Relaxed structures from a DFT study of Cd on Pt's site at the top of the slip by 1/6[11-2] on (111) in Pt (Fm-3m)

They can include metastable forms and reference structures, such as a clean host or a free molecule. Learned potentials proposed many of the starting structures, and made any amorphous part.

A guest at one site (CdPt119), relaxed in r2SCAN with the slip held:
120
Lattice="8.3613 -4.8274 0 0 9.6548 0 -0.1672 1.5126 22.8473" pbc="T T T"
Pt 5.573 -1.609 1.088
Pt 1.394 0.805 1.093
Pt 4.18 0.805 1.093
Pt 6.968 0.805 1.088
Pt 0 3.218 1.092
Pt 2.787 3.217 1.095
Pt 5.574 3.218 1.093
Pt 1.393 5.632 1.089
Pt 4.181 5.631 1.09
Pt 6.968 5.632 1.088
Pt 0.001 8.046 1.088
Pt 2.787 8.045 1.09
Pt 4.182 -0.802 3.365
Pt 6.976 -0.809 3.357
Pt 0.003 1.607 3.365
Pt 2.788 1.609 3.376
Pt 5.572 1.606 3.366
Pt 1.397 4.023 3.367
Pt 4.177 4.022 3.368
Pt 6.959 4.019 3.357
Pt 0 6.437 3.362
Pt 2.787 6.446 3.357
Pt 5.574 6.436 3.363
Pt 1.392 8.854 3.364
Pt 6.972 -2.417 5.634
Pt 2.788 0.001 5.649
Pt 5.586 -0.008 5.622
Pt 1.395 2.414 5.65
Pt 6.963 2.411 5.634
Pt 0.004 4.827 5.636
Pt 2.786 4.841 5.624
Pt 5.569 4.826 5.636
Pt 1.392 7.247 5.634
Pt 4.182 7.245 5.636
Pt -0.011 9.648 5.62
Pt 4.178 2.412 5.652
Pt 5.57 -1.604 7.902
Pt 1.391 0.803 7.914
Pt 4.182 0.803 7.918
Pt 6.963 0.808 7.9
Pt 0.001 3.22 7.911
Pt 2.787 3.219 7.919
Pt 5.573 3.219 7.911
Pt 1.395 5.625 7.903
Pt 4.18 5.626 7.902
Pt 6.971 5.636 7.899
Pt 0.004 8.048 7.899
Pt 2.788 8.044 7.911
Pt 4.186 -0.811 10.215
Pt 6.97 -0.802 10.203
Pt -0.03 1.606 10.206
Pt 5.601 1.612 10.208
Pt 1.39 4.031 10.219
Pt 4.196 4.043 10.21
Pt 6.969 4.023 10.197
Pt 0.007 6.429 10.198
Pt 2.791 6.437 10.205
Pt 5.571 6.446 10.199
Pt 1.378 8.826 10.205
Cd 2.778 1.606 10.257
Pt 5.408 -1.719 12.549
Pt 8.201 -1.713 12.545
Pt 1.219 0.703 12.549
Pt 6.803 0.701 12.549
Pt 5.396 3.115 12.543
Pt 8.188 3.121 12.539
Pt 6.797 5.53 12.54
Pt 2.617 7.959 12.545
Pt 4.05 0.689 12.573
Pt 2.621 3.163 12.575
Pt 1.215 5.543 12.551
Pt 4.009 5.542 12.551
Pt 8.196 -3.309 14.849
Pt 6.794 -0.898 14.847
Pt 2.62 1.512 14.843
Pt 8.192 1.518 14.85
Pt 6.807 3.93 14.841
Pt 2.619 6.333 14.848
Pt 1.231 8.752 14.848
Pt 4.01 -0.912 14.862
Pt 5.408 1.519 14.859
Pt 1.215 3.929 14.864
Pt 4.02 3.924 14.861
Pt 5.41 6.336 14.85
Pt 6.8 -2.508 17.117
Pt 2.62 -0.097 17.118
Pt 5.405 -0.097 17.12
Pt 8.189 -0.093 17.122
Pt 1.226 2.317 17.12
Pt 4.011 2.315 17.122
Pt 6.801 2.322 17.118
Pt 2.619 4.73 17.124
Pt 5.411 4.73 17.12
Pt 8.197 4.733 17.113
Pt 1.228 7.143 17.117
Pt 4.014 7.138 17.122
Pt 5.407 -1.706 19.389
Pt 8.194 -1.705 19.391
Pt 1.227 0.708 19.388
Pt 4.012 0.708 19.39
Pt 6.799 0.709 19.389
Pt 2.619 3.122 19.393
Pt 5.407 3.122 19.391
Pt 8.195 3.122 19.386
Pt 1.226 5.535 19.392
Pt 4.014 5.534 19.392
Pt 6.802 5.536 19.387
Pt 2.62 7.948 19.389
Pt 8.194 -3.315 21.662
Pt 4.014 -0.901 21.661
Pt 6.801 -0.901 21.663
Pt 2.62 1.512 21.666
Pt 5.407 1.512 21.662
Pt 8.194 1.513 21.662
Pt 1.226 3.927 21.668
Pt 4.014 3.927 21.667
Pt 6.8 3.927 21.662
Pt 2.62 6.34 21.665
Pt 5.407 6.34 21.662
Pt 1.226 8.754 21.659

A guest at one site (CdPt119), relaxed in r2SCAN with the slip held:
120
Lattice="8.3613 -4.8274 0 0 9.6548 0 -0.1672 1.5126 22.8473" pbc="T T T"
Pt 5.583 -1.614 1.081
Pt 1.394 0.804 1.101
Pt 4.179 0.802 1.089
Pt 6.968 0.805 1.086
Pt 0.003 3.217 1.09
Pt 2.784 3.217 1.09
Pt 5.566 3.214 1.082
Pt 1.394 5.641 1.082
Pt 4.18 5.632 1.087
Pt 6.969 5.63 1.09
Pt -0.001 8.049 1.089
Pt 2.788 8.049 1.089
Pt 4.196 -0.813 3.348
Pt 1.393 4.039 3.349
Pt 6.953 4.015 3.349
Pt 6.974 -0.806 3.363
Pt 0.001 1.609 3.377
Pt 2.786 1.609 3.377
Pt 5.57 1.604 3.363
Pt 4.175 4.022 3.363
Pt -0.002 6.442 3.363
Pt 2.789 6.442 3.363
Pt 5.578 6.432 3.364
Pt 1.394 8.851 3.377
Pt 6.965 -2.412 5.644
Pt 2.789 -0.001 5.64
Pt 5.568 0.004 5.634
Pt 1.393 2.415 5.641
Pt 4.183 2.416 5.643
Pt 6.975 2.418 5.633
Pt -0.001 4.82 5.635
Pt 2.788 4.819 5.635
Pt 5.581 4.832 5.634
Pt 1.394 7.237 5.643
Pt 4.173 7.244 5.634
Pt -0.002 9.655 5.641
Pt 5.569 -1.606 7.904
Pt 4.191 0.806 7.91
Pt 6.968 0.804 7.899
Pt -0.009 3.227 7.913
Pt 2.794 3.226 7.911
Pt 5.578 3.221 7.901
Pt 1.394 5.626 7.904
Pt 4.18 5.632 7.9
Pt 6.957 5.635 7.911
Pt -0.003 8.035 7.91
Pt 2.79 8.033 7.91
Cd 1.397 0.806 7.96
Pt 4.171 -0.797 10.207
Pt 6.966 -0.804 10.21
Pt -0.031 1.616 10.237
Pt 2.825 1.631 10.236
Pt 5.587 1.611 10.203
Pt 1.395 4.01 10.209
Pt 4.187 4.033 10.205
Pt 6.972 4.025 10.204
Pt -0.001 6.426 10.206
Pt 2.786 6.434 10.209
Pt 5.564 6.44 10.206
Pt 1.384 8.822 10.236
Pt 5.412 -1.708 12.545
Pt 1.227 0.708 12.546
Pt 6.797 0.713 12.549
Pt 5.401 3.118 12.543
Pt 1.227 5.542 12.546
Pt 4.015 5.529 12.549
Pt 8.195 -1.691 12.565
Pt 4.012 0.699 12.559
Pt 2.611 3.124 12.561
Pt 8.192 3.123 12.553
Pt 6.8 5.533 12.554
Pt 2.633 7.943 12.563
Pt 5.404 1.512 14.848
Pt 8.193 1.515 14.848
Pt 4.011 3.924 14.85
Pt 6.796 3.924 14.849
Pt 5.41 6.338 14.848
Pt 1.226 8.755 14.849
Pt 8.195 -3.316 14.85
Pt 4.019 -0.904 14.856
Pt 6.802 -0.9 14.851
Pt 2.617 1.511 14.852
Pt 1.226 3.933 14.858
Pt 2.622 6.34 14.85
Pt 6.802 -2.51 17.118
Pt 2.619 -0.096 17.118
Pt 5.407 -0.097 17.116
Pt 8.194 -0.095 17.12
Pt 1.226 2.318 17.12
Pt 4.012 2.317 17.118
Pt 6.799 2.317 17.114
Pt 2.62 4.732 17.119
Pt 5.408 4.73 17.115
Pt 8.194 4.731 17.116
Pt 1.226 7.145 17.115
Pt 4.016 7.143 17.116
Pt 5.407 -1.706 19.386
Pt 8.194 -1.706 19.393
Pt 1.226 0.707 19.391
Pt 4.013 0.708 19.387
Pt 6.8 0.708 19.385
Pt 2.62 3.122 19.392
Pt 5.408 3.122 19.385
Pt 8.194 3.122 19.384
Pt 1.226 5.535 19.388
Pt 4.014 5.535 19.385
Pt 6.801 5.535 19.387
Pt 2.619 7.949 19.385
Pt 8.194 -3.315 21.664
Pt 4.013 -0.901 21.658
Pt 6.801 -0.901 21.662
Pt 2.619 1.513 21.664
Pt 5.407 1.514 21.658
Pt 8.194 1.512 21.658
Pt 1.226 3.925 21.665
Pt 4.013 3.927 21.662
Pt 6.801 3.927 21.658
Pt 2.62 6.339 21.658
Pt 5.407 6.341 21.659
Pt 1.226 8.753 21.661

A guest at one site (CdPt119), relaxed in r2SCAN with the slip held:
120
Lattice="8.3613 -4.8274 0 0 9.6548 0 -0.1672 1.5126 22.8473" pbc="T T T"
Pt 5.579 -1.614 1.09
Pt 1.393 0.804 1.095
Pt 4.2 0.795 1.07
Pt 6.975 0.804 1.089
Pt 0 3.218 1.095
Pt 2.787 3.218 1.095
Pt 5.57 3.213 1.09
Pt 4.174 5.631 1.09
Pt 6.949 5.622 1.071
Pt 1.394 5.652 1.072
Pt -0.003 8.052 1.089
Pt 2.79 8.052 1.089
Pt 4.176 -0.803 3.365
Pt 6.967 -0.804 3.372
Pt -0.008 1.605 3.353
Pt 2.796 1.605 3.353
Pt 5.571 1.611 3.366
Pt 1.394 4.032 3.355
Pt 4.182 4.024 3.372
Pt 6.972 4.024 3.366
Pt -0.001 6.432 3.366
Pt 2.788 6.433 3.366
Pt 5.577 6.439 3.366
Pt 1.393 8.849 3.371
Pt 6.958 -2.414 5.641
Pt 2.792 -0.007 5.641
Pt 5.575 -0.001 5.641
Cd 1.393 2.414 5.639
Pt 4.19 2.414 5.641
Pt 6.968 2.413 5.642
Pt -0.004 4.836 5.642
Pt 2.792 4.837 5.642
Pt 5.574 4.827 5.642
Pt 1.393 7.242 5.642
Pt 4.181 7.242 5.642
Pt -0.006 9.646 5.641
Pt 5.578 -1.612 7.914
Pt 1.394 0.797 7.921
Pt 4.182 0.804 7.907
Pt 6.972 0.803 7.914
Pt -0.007 3.223 7.923
Pt 2.792 3.221 7.923
Pt 5.57 3.215 7.914
Pt 1.394 5.634 7.909
Pt 4.176 5.63 7.915
Pt 6.966 5.631 7.907
Pt 0 8.05 7.914
Pt 2.788 8.05 7.914
Pt 4.167 -0.804 10.214
Pt 6.942 -0.791 10.234
Pt 0.003 1.611 10.204
Pt 2.785 1.611 10.205
Pt 5.568 1.618 10.214
Pt 1.394 4.021 10.207
Pt 4.207 4.038 10.233
Pt 6.981 4.025 10.212
Pt -0.005 6.425 10.216
Pt 2.791 6.426 10.216
Pt 5.582 6.445 10.213
Pt 1.392 8.822 10.233
Pt 8.195 -1.706 12.547
Pt 1.228 0.71 12.546
Pt 4.013 0.709 12.548
Pt 2.621 3.121 12.545
Pt 6.802 5.537 12.547
Pt 5.405 -1.705 12.555
Pt 6.798 0.709 12.56
Pt 5.408 3.123 12.558
Pt 8.194 3.121 12.555
Pt 1.225 5.533 12.552
Pt 4.013 5.535 12.56
Pt 2.62 7.946 12.559
Pt 8.195 -3.315 14.847
Pt 4.015 -0.902 14.849
Pt 2.619 1.512 14.846
Pt 5.406 1.512 14.85
Pt 1.226 3.926 14.849
Pt 6.799 3.927 14.849
Pt 5.408 6.339 14.85
Pt 1.226 8.756 14.849
Pt 6.804 -0.903 14.851
Pt 8.194 1.514 14.852
Pt 4.009 3.925 14.852
Pt 2.619 6.34 14.852
Pt 6.801 -2.51 17.115
Pt 2.62 -0.096 17.113
Pt 5.407 -0.097 17.114
Pt 8.194 -0.096 17.119
Pt 1.227 2.317 17.116
Pt 4.013 2.317 17.114
Pt 6.8 2.317 17.115
Pt 2.62 4.731 17.119
Pt 5.407 4.731 17.114
Pt 8.194 4.731 17.113
Pt 1.226 7.145 17.115
Pt 4.014 7.144 17.116
Pt 5.407 -1.705 19.383
Pt 8.194 -1.705 19.387
Pt 1.226 0.708 19.385
Pt 4.012 0.708 19.382
Pt 6.799 0.708 19.386
Pt 2.62 3.122 19.387
Pt 5.407 3.123 19.383
Pt 8.194 3.121 19.383
Pt 1.226 5.535 19.387
Pt 4.014 5.535 19.386
Pt 6.802 5.535 19.383
Pt 2.62 7.949 19.383
Pt 8.193 -3.312 21.659
Pt 4.013 -0.901 21.659
Pt 6.802 -0.903 21.659
Pt 2.621 1.515 21.659
Pt 5.415 1.508 21.652
Pt 8.197 1.512 21.659
Pt 1.226 3.926 21.667
Pt 4.012 3.924 21.659
Pt 6.801 3.926 21.659
Pt 2.617 6.34 21.659
Pt 5.399 6.336 21.652
Pt 1.226 8.762 21.652

A guest at one site (CdPt119), relaxed in r2SCAN with the slip held:
120
Lattice="8.3613 -4.8274 0 0 9.6548 0 -0.1672 1.5126 22.8473" pbc="T T T"
Pt 5.57 -1.608 1.09
Pt 1.385 0.8 1.078
Pt 4.189 0.8 1.078
Pt 6.965 0.807 1.09
Pt -0.001 3.219 1.095
Pt 2.787 3.227 1.079
Pt 5.575 3.219 1.095
Pt 1.392 5.628 1.09
Pt 4.182 5.628 1.09
Pt 6.971 5.634 1.09
Pt 0.004 8.047 1.09
Pt 2.787 8.044 1.095
Pt 4.187 -0.815 3.369
Pt 6.968 -0.804 3.369
Pt -0.01 1.609 3.369
Cd 2.787 1.608 3.365
Pt 5.584 1.609 3.368
Pt 1.389 4.033 3.369
Pt 4.185 4.033 3.369
Pt 6.967 4.023 3.369
Pt -0.001 6.437 3.369
Pt 2.787 6.437 3.37
Pt 5.575 6.437 3.369
Pt 1.388 8.84 3.369
Pt 6.972 -2.416 5.645
Pt 5.576 -0.001 5.639
Pt 6.963 2.411 5.644
Pt 0.005 4.826 5.645
Pt 2.787 4.829 5.64
Pt 5.569 4.826 5.645
Pt 1.393 7.245 5.645
Pt 4.182 7.246 5.645
Pt -0.002 9.654 5.639
Pt 2.787 -0.008 5.654
Pt 1.387 2.417 5.655
Pt 4.187 2.417 5.654
Pt 5.569 -1.608 7.913
Pt 1.393 0.804 7.91
Pt 4.181 0.804 7.909
Pt 6.965 0.808 7.913
Pt -0.015 3.227 7.932
Pt 2.787 3.219 7.91
Pt 5.589 3.227 7.931
Pt 1.392 5.627 7.914
Pt 4.182 5.628 7.914
Pt 6.971 5.636 7.913
Pt 0.005 8.046 7.913
Pt 2.787 8.029 7.931
Pt 4.178 -0.804 10.215
Pt 6.962 -0.8 10.22
Pt 0.001 1.61 10.215
Pt 2.787 1.61 10.208
Pt 5.573 1.611 10.215
Pt 1.392 4.021 10.215
Pt 4.182 4.021 10.215
Pt 6.973 4.025 10.22
Pt 0.001 6.436 10.213
Pt 2.789 6.43 10.221
Pt 5.574 6.436 10.213
Pt 1.395 8.85 10.215
Pt 5.409 -1.705 12.549
Pt 1.227 0.709 12.549
Pt 4.013 0.708 12.549
Pt 6.802 0.707 12.55
Pt 2.62 3.121 12.55
Pt 8.193 3.122 12.549
Pt 6.799 5.535 12.55
Pt 8.196 -1.707 12.553
Pt 5.405 3.121 12.553
Pt 1.227 5.536 12.551
Pt 4.012 5.536 12.551
Pt 2.62 7.949 12.552
Pt 8.194 -3.315 14.847
Pt 4.014 -0.901 14.846
Pt 6.801 -0.901 14.847
Pt 2.62 1.512 14.849
Pt 5.407 1.512 14.847
Pt 8.194 1.513 14.845
Pt 1.226 3.926 14.85
Pt 4.013 3.926 14.85
Pt 6.8 3.926 14.846
Pt 2.62 6.34 14.848
Pt 5.407 6.34 14.845
Pt 1.226 8.754 14.846
Pt 6.8 -2.51 17.111
Pt 2.62 -0.096 17.113
Pt 5.406 -0.097 17.111
Pt 8.194 -0.096 17.114
Pt 1.226 2.318 17.114
Pt 4.013 2.318 17.114
Pt 6.801 2.317 17.111
Pt 2.62 4.73 17.114
Pt 5.407 4.731 17.113
Pt 8.195 4.73 17.111
Pt 1.226 7.144 17.111
Pt 4.014 7.144 17.111
Pt 5.407 -1.706 19.383
Pt 8.195 -1.707 19.383
Pt 1.226 0.711 19.383
Pt 4.014 0.71 19.383
Pt 6.806 0.704 19.377
Pt 2.62 3.122 19.39
Pt 5.406 3.12 19.383
Pt 8.194 3.122 19.383
Pt 1.228 5.535 19.383
Pt 4.012 5.535 19.383
Pt 6.795 5.531 19.377
Pt 2.62 7.956 19.376
Pt 8.179 -3.324 21.641
Pt 5.423 1.504 21.641
Pt 2.62 6.358 21.641
Pt 4.016 -0.897 21.659
Pt 6.804 -0.904 21.66
Pt 2.62 1.512 21.665
Pt 8.199 1.512 21.659
Pt 1.227 3.926 21.664
Pt 4.013 3.926 21.664
Pt 6.797 3.923 21.659
Pt 5.402 6.34 21.659
Pt 1.224 8.758 21.659

A guest at one site (CdPt119), relaxed in r2SCAN with the slip held:
120
Lattice="8.3613 -4.8274 0 0 9.6548 0 -0.1672 1.5126 22.8473" pbc="T T T"
Pt 5.574 -1.609 1.093
Cd 1.394 0.805 1.092
Pt 4.192 0.804 1.093
Pt 6.968 0.805 1.093
Pt -0.005 3.228 1.094
Pt 2.792 3.229 1.094
Pt 5.574 3.218 1.093
Pt 1.393 5.632 1.094
Pt 4.181 5.632 1.093
Pt 6.957 5.632 1.093
Pt -0.006 8.035 1.093
Pt 2.792 8.035 1.093
Pt 4.182 -0.805 3.367
Pt 6.972 -0.806 3.373
Pt -0.007 1.612 3.383
Pt 2.794 1.613 3.382
Pt 5.57 1.607 3.372
Pt 1.394 4.025 3.368
Pt 4.176 4.022 3.372
Pt 6.966 4.022 3.367
Pt -0.001 6.441 3.373
Pt 2.789 6.441 3.373
Pt 5.578 6.434 3.372
Pt 1.393 8.841 3.382
Pt 2.786 0 5.641
Pt 5.571 0.004 5.645
Pt 1.394 2.414 5.641
Pt 6.972 2.414 5.645
Pt -0.002 4.823 5.646
Pt 2.789 4.823 5.646
Pt 5.577 4.831 5.645
Pt 4.177 7.242 5.645
Pt 0 9.654 5.641
Pt 6.953 -2.405 5.663
Pt 4.195 2.423 5.663
Pt 1.394 7.223 5.663
Pt 5.567 -1.605 7.92
Pt 1.394 0.805 7.909
Pt 4.179 0.806 7.914
Pt 6.968 0.804 7.914
Pt -0.001 3.216 7.915
Pt 2.788 3.216 7.915
Pt 5.581 3.222 7.92
Pt 1.393 5.625 7.92
Pt 4.181 5.632 7.914
Pt 6.969 5.634 7.914
Pt 0.002 8.046 7.914
Pt 2.785 8.046 7.914
Pt 4.181 -0.805 10.211
Pt 6.968 -0.805 10.214
Pt 0 1.609 10.212
Pt 2.788 1.61 10.212
Pt 5.575 1.608 10.212
Pt 1.394 4.024 10.213
Pt 4.181 4.023 10.214
Pt 6.967 4.021 10.211
Pt 0 6.436 10.213
Pt 2.787 6.436 10.213
Pt 5.574 6.436 10.213
Pt 1.393 8.852 10.211
Pt 5.408 -1.705 12.547
Pt 8.195 -1.706 12.55
Pt 1.226 0.706 12.55
Pt 4.014 0.708 12.545
Pt 6.801 0.709 12.548
Pt 2.619 3.121 12.549
Pt 5.406 3.122 12.547
Pt 8.194 3.123 12.545
Pt 1.226 5.536 12.548
Pt 4.013 5.536 12.548
Pt 6.8 5.535 12.546
Pt 2.62 7.95 12.545
Pt 8.194 -3.315 14.846
Pt 4.014 -0.901 14.842
Pt 6.802 -0.901 14.845
Pt 2.62 1.512 14.845
Pt 5.407 1.513 14.842
Pt 8.193 1.513 14.843
Pt 1.226 3.926 14.846
Pt 4.012 3.926 14.845
Pt 6.801 3.926 14.843
Pt 2.62 6.34 14.843
Pt 5.407 6.341 14.843
Pt 1.226 8.753 14.845
Pt 6.801 -2.512 17.111
Pt 2.62 -0.094 17.11
Pt 5.413 -0.101 17.104
Pt 8.196 -0.097 17.111
Pt 1.226 2.317 17.117
Pt 4.013 2.315 17.111
Pt 6.801 2.317 17.11
Pt 2.618 4.731 17.111
Pt 5.401 4.727 17.104
Pt 8.194 4.733 17.111
Pt 4.013 7.144 17.11
Pt 1.226 7.152 17.104
Pt 5.41 -1.71 19.384
Pt 8.194 -1.705 19.389
Pt 1.226 0.708 19.389
Pt 4.028 0.699 19.366
Pt 6.805 0.707 19.383
Pt 2.62 3.122 19.388
Pt 5.404 3.118 19.383
Pt 8.192 3.126 19.383
Pt 4.009 5.535 19.383
Pt 6.786 5.527 19.366
Pt 1.226 5.553 19.366
Pt 2.622 7.953 19.383
Pt 8.186 -3.319 21.65
Pt 2.628 1.508 21.649
Pt 1.226 3.935 21.649
Pt 4.01 -0.9 21.66
Pt 6.8 -0.9 21.665
Pt 5.404 1.515 21.66
Pt 8.193 1.509 21.66
Pt 4.014 3.927 21.665
Pt 6.804 3.928 21.66
Pt 2.621 6.336 21.66
Pt 5.41 6.343 21.66
Pt 1.226 8.752 21.665
